Relaxed point defects in KErW2O8 (C2/c)

Each is one defect in a periodic cell, named by the atoms that it adds and removes. Nearby atoms may have rearranged, and its site needn't be the most stable one. Unless it was free, the lattice is the bulk crystal's, which may come from another functional.

One W vacancy (Er8K8O64W15), relaxed in r2SCAN:
95
Lattice="10.614 0 -0.2037 11.6231 0 11.1574 6.8207 -10.2874 16.9398" pbc="T T T"
W 6.288 -0.072 1.227
W 2.001 -0.052 1.477
O 7.832 -0.868 1.63
O 5.253 -0.873 2.434
O 2.561 -1.176 2.994
O 9.9 -1.589 3.374
W 14.506 -0.058 3.921
K 7.088 -2.124 4.153
O 4.036 -1.698 4.93
O 11.555 -1.136 5.296
O 8.87 -0.774 5.837
O 13.179 -3.583 6.296
O 6.298 -0.913 6.642
Er 15.261 -2.42 6.844
W 12.128 -0.036 6.801
K 10.045 -3.171 6.913
W 7.786 -0.015 7.034
O 13.655 -0.851 7.209
O 6.963 -3.623 7.858
O 11.071 -0.822 8.004
O 14.496 -4.03 8.234
O 8.402 -1.152 8.534
O 11.845 -4.434 8.68
O 15.867 -1.668 8.937
O 15.381 -4.415 9.393
O 9.251 -4.32 9.462
W 20.346 -0.032 9.504
K 12.914 -2.108 9.703
W 16.015 -0.037 9.722
Er 7.697 -2.767 9.786
W 10.773 -5.168 9.885
O 14.699 -5.088 10.319
O 9.829 -1.683 10.504
O 17.378 -1.176 10.869
O 12.151 -6.256 10.997
O 13.95 -4.129 11.127
O 11.268 -4.055 11.403
O 14.692 -0.817 11.429
O 9.377 -5.977 11.535
O 18.68 -3.595 11.69
O 12.108 -0.908 12.233
O 6.762 -6.022 12.256
Er 21.091 -2.369 12.431
W 12.736 -5.144 12.515
K 15.84 -3.114 12.591
Er 15.904 -7.552 12.686
W 8.303 -5.206 12.729
O 14.217 -6.107 12.872
O 12.829 -3.553 13.394
O 20.27 -4.063 13.637
O 11.617 -5.929 13.713
O 8.889 -6.318 14.217
O 17.605 -4.432 14.224
O 16.457 -6.858 14.693
W 20.917 -5.167 15.147
O 15.054 -4.389 15.054
K 13.396 -7.223 15.416
Er 8.087 -7.98 15.515
W 16.592 -5.195 15.485
Er 13.513 -2.873 15.519
O 22.416 -4.295 15.596
O 17.08 -9.515 15.686
O 10.455 -6.79 16.164
O 19.854 -4.375 16.34
O 14.489 -9.534 16.486
O 17.993 -6.289 16.55
O 11.788 -9.219 17
O 17.162 -4.07 16.955
O 15.295 -6.017 17.119
O 19.263 -8.714 17.418
O 12.673 -6.01 17.877
Er 21.686 -7.512 18.089
W 18.547 -5.234 18.105
K 16.305 -8.276 18.211
W 14.246 -5.337 18.41
O 20.151 -5.953 18.455
O 13.188 -8.722 18.962
O 17.61 -6.187 19.199
O 20.808 -9.216 19.352
O 14.68 -6.535 19.703
O 18.103 -9.559 19.901
O 22.233 -6.831 20.258
O 15.536 -9.316 20.723
K 19.303 -7.284 20.93
Er 13.742 -7.974 21.045
W 16.997 -10.276 21.104
O 22.871 -9.556 21.268
O 20.292 -9.535 22.067
O 17.585 -9.138 22.612
O 25.05 -8.69 22.96
K 22.113 -8.22 23.797
O 19.075 -8.685 24.561
O 26.585 -9.195 24.955
O 23.903 -9.548 25.453
O 21.317 -9.482 26.259
